Relaxed surfaces of Ge6As2Te9 (R3m)

Miller indices refer to the conventional cell with roughly a = 11.8 Å, c = 12.4 Å. A slab's termination, or an adsorbate's site, needn't be the most stable one. Unless it was free, the lattice is the bulk crystal's, which may come from another functional.

A (0001) slab (6 As, 18 Ge and 27 Te atoms), relaxed in r2SCAN+rVV10 with the first 17 atoms held:
51
Lattice="11.7777 0 0 5.8889 10.1998 0 0 0 24.9255" pbc="T T F"
Ge 3.781 0.101 11.629
Ge 7.997 0.101 11.629
Ge 1.978 3.224 11.629
Ge 9.8 3.224 11.629
As 11.778 6.8 11.63
Ge 4.086 6.875 11.629
Ge 7.692 6.875 11.629
As 5.889 3.4 11.758
Te 5.889 1.103 13.122
Te 3.9 4.548 13.122
Te 7.878 4.548 13.122
Te 11.778 4.549 13.075
Te 9.828 7.925 13.075
Te 13.727 7.925 13.075
Te 1.948 1.124 13.296
Te 9.83 1.124 13.296
Te 5.889 7.951 13.296
As 0 0 7.112
Ge 4.047 0.006 7.061
Ge 7.731 0.006 7.061
Ge 2.029 3.501 7.061
Ge 9.749 3.501 7.061
Ge 3.871 6.692 7.061
Ge 7.907 6.692 7.061
As 11.778 6.8 7.331
Te 1.969 1.137 8.529
Te 9.809 1.137 8.529
Te 5.889 7.926 8.529
Te 5.889 1.2 8.565
Te 3.983 4.5 8.565
Te 7.794 4.5 8.565
Te 11.778 4.499 8.667
Te 9.785 7.951 8.667
Te 13.771 7.951 8.667
Ge 9.983 3.474 16.192
Ge 13.573 3.474 16.192
Ge 8 6.908 16.192
Ge 15.555 6.908 16.192
Ge 9.795 10.017 16.192
Ge 13.76 10.017 16.192
As 5.889 3.4 16.272
As 0 0 16.38
Te 5.889 1.118 17.655
Te 1.996 1.153 17.701
Te 9.781 1.153 17.701
Te 3.913 4.541 17.655
Te 7.865 4.541 17.655
Te 5.889 7.895 17.701
Te 11.778 4.576 17.827
Te 9.852 7.912 17.827
Te 13.704 7.912 17.827

A (10-14) slab (8 As, 24 Ge and 36 Te atoms), relaxed in r2SCAN+rVV10 with the first 29 atoms held:
68
Lattice="11.7777 0 0 0 14.3247 0 0 0 27.9192" pbc="T T F"
Ge 1.978 1.613 11.315
Ge 9.8 1.613 11.315
As 5.889 1.74 11.492
Te 5.889 13.456 12.065
Te 1.948 13.421 12.238
Te 9.83 13.421 12.238
As 0 5.008 12.438
Ge 4.086 5.079 12.461
Ge 7.692 5.079 12.461
Te 0 2.417 13.103
Te 3.9 2.402 13.147
Te 7.878 2.402 13.147
Ge 2.108 8.332 13.537
Ge 9.67 8.332 13.537
Te 1.949 5.623 14.164
Te 9.828 5.623 14.164
Te 5.889 5.577 14.382
Ge 3.911 11.297 14.518
Ge 7.867 11.297 14.518
As 0 11.424 14.696
Te 0 8.815 15.269
Te 3.941 8.78 15.441
Te 7.836 8.78 15.441
As 5.889 0.367 15.642
Ge 1.803 0.438 15.665
Ge 9.975 0.438 15.665
Te 5.889 12.101 16.307
Te 1.989 12.086 16.351
Te 9.789 12.086 16.351
Ge 1.684 3.666 7.499
Ge 10.094 3.666 7.499
Ge 3.796 6.312 8.325
Ge 7.982 6.312 8.325
Te 0 1.768 8.595
Te 3.827 3.747 9.147
Te 7.951 3.747 9.147
As 0 4.371 9.243
Ge 1.844 9.576 9.312
Ge 9.934 9.576 9.312
As 5.889 9.584 9.355
Te 5.889 7.007 10.029
Te 1.963 7.042 10.143
Te 9.815 7.042 10.143
Ge 3.784 12.988 10.336
Ge 7.994 12.988 10.336
Te 3.931 10.321 11.017
Te 7.847 10.321 11.017
Te 0 10.278 11.142
Ge 3.863 3.627 16.707
Ge 7.915 3.627 16.707
Te 3.936 0.94 17.374
Te 7.841 0.94 17.374
Te 0 0.785 17.638
Ge 2.03 6.632 17.721
Ge 9.748 6.632 17.721
As 5.889 6.636 18.002
Te 1.864 4.048 18.41
Te 9.914 4.048 18.41
Te 5.889 4.053 18.558
Ge 3.993 9.997 18.817
Ge 7.785 9.997 18.817
As 0 9.927 18.903
Te 0 7.298 19.454
Te 3.924 7.349 19.626
Te 7.853 7.349 19.626
Te 1.962 10.628 20.467
Te 9.816 10.628 20.467
Te 5.889 10.898 20.454

A (01-12) slab (4 As, 12 Ge and 18 Te atoms), relaxed in r2SCAN+rVV10 with the first 11 atoms held:
34
Lattice="8.1536 0 0 0 11.7777 0 0 0 24.4517" pbc="T T F"
Ge 2.275 2.108 10.868
Ge 2.275 9.67 10.868
Te 3.934 0 11.56
Te 4.048 3.941 11.693
Te 4.048 7.836 11.693
As 7.509 0 12.8
Ge 7.571 4.086 12.758
Ge 7.571 7.692 12.758
Te 1.091 1.949 13.384
Te 1.091 9.828 13.384
Te 1.235 5.889 13.555
Ge 8.025 1.881 7.114
Ge 8.025 9.897 7.114
As 7.951 5.889 7.287
Te 1.703 0 7.677
Te 1.453 3.952 7.885
Te 1.453 7.826 7.885
As 5.18 0 9.219
Ge 4.939 3.82 9.171
Ge 4.939 7.957 9.171
Te 6.688 5.889 9.642
Te 6.922 1.934 9.695
Te 6.922 9.843 9.695
Ge 4.565 1.988 14.474
Ge 4.565 9.789 14.474
As 4.772 5.889 14.722
Te 6.397 0 15.237
Te 6.418 3.868 15.254
Te 6.418 7.91 15.254
Ge 1.707 4.131 16.49
Ge 1.707 7.646 16.49
Te 3.083 1.951 16.726
Te 3.083 9.827 16.726
Te 3.683 5.889 17.109
